Relaxed structures from a DFT study of GeH4 adsorbed on bare α-Al2O3(0001)

They can include metastable forms and reference structures, such as a clean host or a free molecule. Learned potentials proposed many of the starting structures, and made any amorphous part.

A slab (Al56GeH4O84), relaxed in r2SCAN+rVV10 with the first 35 atoms held:
145
Lattice="12.5758 0 0 -6.2879 10.891 0 0 0 24" pbc="T T F"
Al 0.001 0 5
Al 8.085 1.556 5
Al 3.594 3.112 5
Al -0.897 4.668 5
Al 7.187 6.224 5
Al 2.696 7.78 5
Al -1.796 9.335 5
O 11.002 0.59 5.137
O 1.299 1.069 5.137
O 3.871 1.453 5.137
O 6.511 2.146 5.137
O 9.383 2.625 5.137
O -0.621 3.009 5.137
O 2.019 3.702 5.137
O 4.892 4.181 5.137
O 7.464 4.565 5.137
O -2.472 5.258 5.137
O 0.401 5.737 5.137
O 2.972 6.121 5.137
O 5.612 6.814 5.137
O -4.091 7.293 5.137
O -1.519 7.677 5.137
O 1.121 8.369 5.137
O 3.994 8.848 5.137
O 6.565 9.233 5.137
O -3.37 9.925 5.137
O -0.498 10.404 5.137
O 2.074 10.789 5.137
Al 5.391 1.038 6.002
Al 0.899 2.594 6.002
Al 8.984 4.149 6.002
Al 4.492 5.705 6.002
Al 0.001 7.261 6.002
Al -4.49 8.817 6.002
Al 3.594 10.373 6.002
Al 2.696 0.519 6.284
Al 10.781 2.075 6.284
Al 6.289 3.631 6.284
Al 1.797 5.188 6.284
Al -2.693 6.742 6.284
Al 5.39 8.298 6.284
Al 0.899 9.853 6.284
O 4.277 0.061 7.282
O 6.793 0.562 7.283
O 9.595 0.935 7.283
O -0.214 1.617 7.282
O 2.303 2.116 7.283
O 5.103 2.489 7.283
O 7.869 3.174 7.283
O 10.386 3.673 7.282
O 0.612 4.042 7.278
O 3.379 4.73 7.282
O 5.894 5.229 7.282
O 8.695 5.601 7.282
O -1.114 6.286 7.28
O 1.403 6.784 7.28
O 4.204 7.159 7.283
O 6.971 7.841 7.283
O -3.093 8.341 7.278
O -0.286 8.715 7.28
O 2.483 9.4 7.278
O 4.997 9.897 7.282
O -4.779 10.269 7.281
Al 0.002 0 8.177
Al 8.087 1.557 8.178
Al 3.594 3.113 8.178
Al -0.893 4.67 8.175
Al 7.186 6.224 8.177
Al 2.691 7.782 8.175
Al -1.797 9.33 8.173
Al 5.39 1.036 8.577
Al 0.899 2.593 8.582
Al 8.986 4.151 8.582
Al 4.49 5.707 8.582
Al 0.001 7.26 8.601
Al -4.491 8.816 8.581
Al 3.595 10.373 8.58
O 8.377 0.102 9.483
O 11.174 0.476 9.482
O 1.115 0.976 9.48
O 3.887 1.657 9.484
O 6.68 2.029 9.485
O 9.197 2.533 9.48
O -0.608 3.213 9.48
O 2.192 3.587 9.481
O 4.706 4.09 9.479
O 7.477 4.772 9.48
O -2.299 5.145 9.479
O 0.216 5.63 9.463
O 2.983 6.328 9.479
O 5.784 6.7 9.48
O 8.301 7.202 9.483
O -1.519 7.891 9.463
O 1.306 8.263 9.463
O 3.81 8.761 9.483
O 6.579 9.439 9.48
O -3.201 9.811 9.481
O -0.681 10.314 9.481
Al 2.697 0.516 10.478
Al 10.783 2.079 10.477
Al 6.288 3.634 10.478
Al 1.787 5.196 10.476
Al -2.681 6.745 10.477
Al 5.388 8.297 10.477
Al 0.898 9.84 10.47
Al 0.003 0.001 10.76
Al 8.086 1.553 10.762
Al 3.59 3.118 10.759
Al -0.892 4.679 10.756
Al 7.191 6.225 10.759
Al 2.681 7.776 10.756
Al -1.789 9.323 10.75
O 6.965 0.44 11.626
O 9.606 1.142 11.624
O -0.398 1.524 11.624
O 2.476 2.002 11.624
O 5.112 2.702 11.621
O 7.686 3.08 11.623
O -2.013 3.564 11.621
O 0.622 4.255 11.628
O 3.189 4.641 11.623
O 6.067 5.118 11.623
O 8.711 5.811 11.624
O -1.285 6.202 11.614
O 1.558 6.675 11.614
O 4.208 7.366 11.622
O 6.785 7.747 11.624
O -2.91 8.226 11.631
O -0.271 8.899 11.606
O 2.292 9.301 11.631
O 5.172 9.782 11.624
O -4.766 10.476 11.624
O -2.192 10.849 11.623
Al 5.388 1.04 11.701
Al 0.9 2.595 11.746
Al 8.986 4.15 11.745
Al 4.491 5.708 11.746
Al -4.489 8.815 11.734
Al 3.596 10.371 11.722
Al 0.001 7.254 11.966
H -0.014 7.346 13.86
H 0.991 9.602 14.166
H -1.529 9.271 14.265
Ge -0.159 8.726 14.598
H -0.054 8.28 16.051

A slab (Al56GeH4O84), relaxed in r2SCAN+rVV10 with the first 35 atoms held:
145
Lattice="12.5758 0 0 -6.2879 10.891 0 0 0 24" pbc="T T F"
Al 0.001 0 5
Al 8.085 1.556 5
Al 3.594 3.112 5
Al -0.897 4.668 5
Al 7.187 6.224 5
Al 2.696 7.78 5
Al -1.796 9.335 5
O 11.002 0.59 5.137
O 1.299 1.069 5.137
O 3.871 1.453 5.137
O 6.511 2.146 5.137
O 9.383 2.625 5.137
O -0.621 3.009 5.137
O 2.019 3.702 5.137
O 4.892 4.181 5.137
O 7.464 4.565 5.137
O -2.472 5.258 5.137
O 0.401 5.737 5.137
O 2.972 6.121 5.137
O 5.612 6.814 5.137
O -4.091 7.293 5.137
O -1.519 7.677 5.137
O 1.121 8.369 5.137
O 3.994 8.848 5.137
O 6.565 9.233 5.137
O -3.37 9.925 5.137
O -0.498 10.404 5.137
O 2.074 10.789 5.137
Al 5.391 1.038 6.002
Al 0.899 2.594 6.002
Al 8.984 4.149 6.002
Al 4.492 5.705 6.002
Al 0.001 7.261 6.002
Al -4.49 8.817 6.002
Al 3.594 10.373 6.002
Al 2.695 0.52 6.284
Al 10.781 2.075 6.284
Al 6.289 3.631 6.284
Al 1.797 5.186 6.284
Al -2.694 6.742 6.284
Al 5.391 8.298 6.284
Al 0.899 9.854 6.284
O 4.277 0.06 7.283
O 6.792 0.561 7.283
O 9.593 0.934 7.282
O -0.216 1.618 7.279
O 2.302 2.116 7.279
O 5.102 2.49 7.281
O 7.869 3.174 7.283
O 10.381 3.674 7.278
O 0.611 4.047 7.279
O 3.381 4.733 7.278
O 5.894 5.229 7.281
O 8.694 5.603 7.282
O -1.113 6.285 7.283
O 1.403 6.785 7.283
O 4.205 7.159 7.283
O 6.972 7.841 7.282
O -3.088 8.34 7.283
O -0.287 8.713 7.283
O 2.481 9.397 7.282
O 4.997 9.896 7.283
O -4.777 10.265 7.278
Al 0.005 0.004 8.173
Al 8.086 1.557 8.177
Al 3.59 3.115 8.174
Al -0.898 4.663 8.175
Al 7.186 6.223 8.178
Al 2.696 7.78 8.178
Al -1.795 9.334 8.178
Al 5.389 1.039 8.579
Al 0.899 2.595 8.6
Al 8.984 4.15 8.582
Al 4.492 5.705 8.582
Al 0.001 7.258 8.582
Al -4.491 8.816 8.578
Al 3.596 10.374 8.58
O 8.376 0.104 9.48
O 11.175 0.476 9.478
O 1.114 0.961 9.46
O 3.883 1.659 9.478
O 6.681 2.031 9.481
O 9.198 2.534 9.48
O -0.62 3.224 9.463
O 2.204 3.596 9.462
O 4.709 4.091 9.479
O 7.475 4.772 9.48
O -2.303 5.145 9.48
O 0.217 5.643 9.481
O 2.986 6.327 9.482
O 5.784 6.7 9.48
O 8.3 7.203 9.483
O -1.505 7.884 9.479
O 1.293 8.255 9.48
O 3.81 8.758 9.482
O 6.583 9.435 9.486
O -3.203 9.81 9.486
O -0.684 10.314 9.483
Al 2.686 0.531 10.471
Al 10.793 2.08 10.474
Al 6.285 3.631 10.477
Al 1.794 5.174 10.477
Al -2.69 6.738 10.477
Al 5.391 8.3 10.479
Al 0.9 9.853 10.477
Al 0.005 0.015 10.752
Al 8.09 1.558 10.759
Al 3.58 3.112 10.753
Al -0.889 4.657 10.757
Al 7.186 6.222 10.76
Al 2.694 7.775 10.759
Al -1.797 9.338 10.761
O 6.968 0.448 11.621
O 9.611 1.144 11.623
O -0.386 1.539 11.606
O 2.455 2.009 11.603
O 5.105 2.699 11.621
O 7.684 3.081 11.623
O -2.015 3.559 11.628
O 0.626 4.237 11.619
O 3.191 4.633 11.629
O 6.066 5.115 11.624
O 8.706 5.809 11.624
O -1.295 6.186 11.622
O 1.575 6.666 11.624
O 4.215 7.366 11.625
O 6.784 7.746 11.624
O -2.913 8.226 11.623
O -0.276 8.919 11.624
O 2.296 9.302 11.622
O 5.175 9.791 11.624
O -4.77 10.484 11.636
O -2.201 10.863 11.626
Al 5.391 1.04 11.726
Al 8.985 4.149 11.743
Al 4.49 5.704 11.742
Al 0 7.259 11.746
Al -4.491 8.818 11.702
Al 3.595 10.373 11.732
Al 0.898 2.596 11.96
H 0.935 2.51 13.872
H 0.181 0.193 14.324
H 2.648 0.783 14.362
Ge 1.238 1.209 14.691
H 1.09 1.71 16.12

A slab (Al56GeH4O84), relaxed in r2SCAN+rVV10 with the first 35 atoms held:
145
Lattice="12.5758 0 0 -6.2879 10.891 0 0 0 24" pbc="T T F"
Al 0.001 0 5
Al 8.085 1.556 5
Al 3.594 3.112 5
Al -0.897 4.668 5
Al 7.187 6.224 5
Al 2.696 7.78 5
Al -1.796 9.335 5
O 11.002 0.59 5.137
O 1.299 1.069 5.137
O 3.871 1.453 5.137
O 6.511 2.146 5.137
O 9.383 2.625 5.137
O -0.621 3.009 5.137
O 2.019 3.702 5.137
O 4.892 4.181 5.137
O 7.464 4.565 5.137
O -2.472 5.258 5.137
O 0.401 5.737 5.137
O 2.972 6.121 5.137
O 5.612 6.814 5.137
O -4.091 7.293 5.137
O -1.519 7.677 5.137
O 1.121 8.369 5.137
O 3.994 8.848 5.137
O 6.565 9.233 5.137
O -3.37 9.925 5.137
O -0.498 10.404 5.137
O 2.074 10.789 5.137
Al 5.391 1.038 6.002
Al 0.899 2.594 6.002
Al 8.984 4.149 6.002
Al 4.492 5.705 6.002
Al 0.001 7.261 6.002
Al -4.49 8.817 6.002
Al 3.594 10.373 6.002
Al 2.696 0.518 6.284
Al 10.78 2.075 6.284
Al 6.289 3.631 6.284
Al 1.797 5.188 6.284
Al -2.693 6.743 6.284
Al 5.391 8.299 6.284
Al 0.898 9.853 6.284
O 4.277 0.062 7.282
O 6.793 0.562 7.282
O 9.594 0.935 7.283
O -0.214 1.617 7.282
O 2.301 2.116 7.283
O 5.103 2.491 7.283
O 7.87 3.174 7.282
O 10.387 3.673 7.283
O 0.612 4.042 7.279
O 3.379 4.729 7.283
O 5.894 5.229 7.283
O 8.696 5.601 7.282
O -1.113 6.286 7.279
O 1.404 6.783 7.28
O 4.203 7.158 7.282
O 6.97 7.841 7.283
O -3.093 8.341 7.278
O -0.286 8.714 7.28
O 2.483 9.4 7.278
O 4.996 9.896 7.282
O -4.78 10.27 7.282
Al 0 0 8.178
Al 8.086 1.557 8.178
Al 3.594 3.111 8.178
Al -0.893 4.67 8.175
Al 7.188 6.223 8.178
Al 2.692 7.783 8.173
Al -1.796 9.331 8.175
Al 5.391 1.035 8.582
Al 0.898 2.593 8.58
Al 8.987 4.151 8.582
Al 4.491 5.707 8.577
Al 0 7.262 8.601
Al -4.49 8.817 8.582
Al 3.594 10.373 8.581
O 8.376 0.102 9.483
O 11.174 0.476 9.48
O 1.114 0.978 9.482
O 3.884 1.661 9.48
O 6.683 2.032 9.48
O 9.199 2.534 9.48
O -0.605 3.212 9.483
O 2.189 3.587 9.483
O 4.706 4.093 9.485
O 7.478 4.772 9.479
O -2.298 5.145 9.479
O 0.216 5.63 9.463
O 2.986 6.326 9.48
O 5.78 6.698 9.484
O 8.3 7.201 9.481
O -1.519 7.891 9.463
O 1.306 8.263 9.463
O 3.81 8.759 9.481
O 6.577 9.439 9.48
O -3.201 9.813 9.48
O -0.681 10.311 9.479
Al 2.698 0.515 10.477
Al 10.781 2.078 10.477
Al 6.292 3.63 10.477
Al 1.786 5.195 10.47
Al -2.681 6.747 10.476
Al 5.387 8.3 10.478
Al 0.894 9.842 10.477
Al 2.682 7.78 10.75
Al 0.001 -0.001 10.76
Al 8.085 1.553 10.759
Al 3.591 3.114 10.762
Al -0.893 4.682 10.756
Al 7.194 6.225 10.759
Al -1.789 9.325 10.755
O 6.965 0.443 11.624
O 9.605 1.143 11.624
O -0.402 1.522 11.624
O 2.474 2.002 11.624
O 5.114 2.696 11.623
O 7.688 3.079 11.623
O -2.012 3.566 11.622
O 0.622 4.257 11.631
O 3.187 4.641 11.626
O 6.073 5.114 11.621
O 8.713 5.81 11.623
O -1.285 6.205 11.614
O 1.555 6.678 11.605
O 4.205 7.366 11.623
O 6.786 7.748 11.623
O -2.913 8.227 11.628
O -0.273 8.905 11.614
O 2.293 9.299 11.631
O 5.168 9.782 11.624
O -4.768 10.476 11.624
O -2.194 10.854 11.621
Al 5.39 1.035 11.745
Al 0.897 2.594 11.725
Al 8.987 4.15 11.746
Al 4.496 5.706 11.702
Al -4.489 8.816 11.747
Al 3.592 10.373 11.733
Al -0.005 7.265 11.966
H 0.084 7.232 13.861
H 1.546 5.246 14.188
H 2.513 7.597 14.238
Ge 1.361 6.687 14.597
H 0.936 6.838 16.052

A slab (Al56GeH4O84), relaxed in r2SCAN+rVV10 with the first 35 atoms held:
145
Lattice="12.5758 0 0 -6.2879 10.891 0 0 0 24" pbc="T T F"
Al 0.001 0 5
Al 8.085 1.556 5
Al 3.594 3.112 5
Al -0.897 4.668 5
Al 7.187 6.224 5
Al 2.696 7.78 5
Al -1.796 9.335 5
O 11.002 0.59 5.137
O 1.299 1.069 5.137
O 3.871 1.453 5.137
O 6.511 2.146 5.137
O 9.383 2.625 5.137
O -0.621 3.009 5.137
O 2.019 3.702 5.137
O 4.892 4.181 5.137
O 7.464 4.565 5.137
O -2.472 5.258 5.137
O 0.401 5.737 5.137
O 2.972 6.121 5.137
O 5.612 6.814 5.137
O -4.091 7.293 5.137
O -1.519 7.677 5.137
O 1.121 8.369 5.137
O 3.994 8.848 5.137
O 6.565 9.233 5.137
O -3.37 9.925 5.137
O -0.498 10.404 5.137
O 2.074 10.789 5.137
Al 5.391 1.038 6.002
Al 0.899 2.594 6.002
Al 8.984 4.149 6.002
Al 4.492 5.705 6.002
Al 0.001 7.261 6.002
Al -4.49 8.817 6.002
Al 3.594 10.373 6.002
Al 2.696 0.521 6.282
Al 10.781 2.075 6.286
Al 6.29 3.63 6.284
Al 1.796 5.187 6.284
Al -2.693 6.74 6.281
Al 5.389 8.299 6.282
Al 0.9 9.856 6.284
O 4.274 0.064 7.285
O 6.792 0.562 7.28
O 9.594 0.935 7.284
O -0.211 1.618 7.284
O 2.299 2.119 7.28
O 5.098 2.488 7.287
O 7.87 3.177 7.279
O 10.381 3.676 7.273
O 0.619 4.048 7.285
O 3.374 4.733 7.283
O 5.891 5.229 7.281
O 8.694 5.603 7.28
O -1.111 6.285 7.28
O 1.406 6.787 7.283
O 4.204 7.158 7.284
O 6.971 7.838 7.282
O -3.087 8.335 7.274
O -0.282 8.709 7.275
O 2.482 9.4 7.284
O 4.998 9.895 7.281
O -4.779 10.265 7.277
Al 0.003 0 8.172
Al 8.082 1.562 8.178
Al 3.586 3.116 8.163
Al -0.898 4.665 8.172
Al 7.185 6.217 8.177
Al 2.697 7.784 8.181
Al -1.786 9.328 8.161
Al 5.393 1.038 8.601
Al 0.892 2.602 8.618
Al 8.987 4.151 8.582
Al 4.489 5.712 8.582
Al 0.009 7.256 8.584
Al -4.496 8.801 8.566
Al 3.596 10.381 8.584
O -0.632 3.234 9.446
O -3.196 9.79 9.446
O 8.373 0.11 9.484
O 11.189 0.483 9.47
O 1.145 0.974 9.474
O 3.841 1.669 9.485
O 6.692 2.039 9.464
O 9.2 2.539 9.482
O 2.205 3.568 9.513
O 4.705 4.091 9.468
O 7.474 4.774 9.476
O -2.303 5.151 9.478
O 0.224 5.646 9.477
O 2.987 6.326 9.492
O 5.783 6.704 9.482
O 8.3 7.2 9.479
O -1.501 7.881 9.475
O 1.296 8.259 9.485
O 3.813 8.764 9.481
O 6.595 9.445 9.485
O -0.679 10.297 9.459
Al 2.71 0.463 10.369
Al 10.801 2.089 10.47
Al 6.29 3.625 10.465
Al 1.787 5.171 10.501
Al -2.688 6.741 10.474
Al 5.396 8.317 10.476
Al 0.896 9.87 10.481
Al 3.597 3.135 10.733
Al -0.882 4.661 10.748
Al -1.777 9.337 10.739
Al 0.019 0.048 10.76
Al 8.079 1.56 10.762
Al 7.188 6.226 10.759
Al 2.694 7.787 10.762
O 4.089 0 11.54
O 6.944 0.462 11.628
O 9.611 1.15 11.618
O -0.365 1.57 11.577
O 5.107 2.687 11.575
O 7.683 3.086 11.625
O -2.007 3.567 11.631
O 0.626 4.236 11.6
O 3.207 4.639 11.636
O 6.066 5.116 11.618
O 8.709 5.812 11.622
O -1.293 6.193 11.616
O 1.58 6.676 11.634
O 4.22 7.386 11.627
O 6.79 7.757 11.621
O -2.911 8.244 11.609
O -0.276 8.928 11.631
O 2.301 9.319 11.623
O 5.191 9.809 11.621
O -4.732 10.508 11.608
Al 8.989 4.152 11.746
Al 4.497 5.726 11.734
Al -4.489 8.832 11.71
Al 0.002 7.263 11.756
Al 3.607 10.383 11.753
O 2.497 2.074 11.897
Al 5.383 1.045 11.961
Al 0.753 2.667 12.279
H 4.627 1.276 13.601
Ge 3.071 1.772 13.619
H 0.953 2.53 13.873
H 2.416 0.564 14.239
H 3.274 3.077 14.355
